Relaxed structures from a DFT study of the gas-phase oxidative addition Ru(PhEt) + SiH2Cl2 → Ru(SiH2Cl)(PhEt)Cl; PhEt: ethylbenzene

They can include metastable forms and fragments. Learned potentials proposed many of the starting structures.

A free molecule (8 C, 2 Cl, 12 H, 1 Ru and 1 Si atoms, singlet), relaxed in ωB97X-D3(BJ):
24
pbc="F F F"
Ru -0.969 0.433 -0.274
C 2.688 -1.232 -1.186
H 3.675 -1.043 -1.633
H 2.696 -2.262 -0.795
H 1.936 -1.163 -1.988
C 2.4 -0.204 -0.099
H 2.478 0.808 -0.528
H 3.154 -0.266 0.707
C 1.037 -0.301 0.541
C 0.502 0.869 1.196
H 1.098 1.783 1.207
C -0.782 0.871 1.805
H -1.141 1.768 2.311
C -1.622 -0.273 1.669
H -2.642 -0.271 2.057
C -1.148 -1.362 0.898
H -1.826 -2.189 0.676
C 0.201 -1.414 0.402
H 0.523 -2.281 -0.174
Cl 0.088 1.665 -1.979
Si -2.761 1.695 -0.878
H -4.043 1.697 -0.116
H -2.804 2.821 -1.836
Cl -2.737 -0.149 -1.983
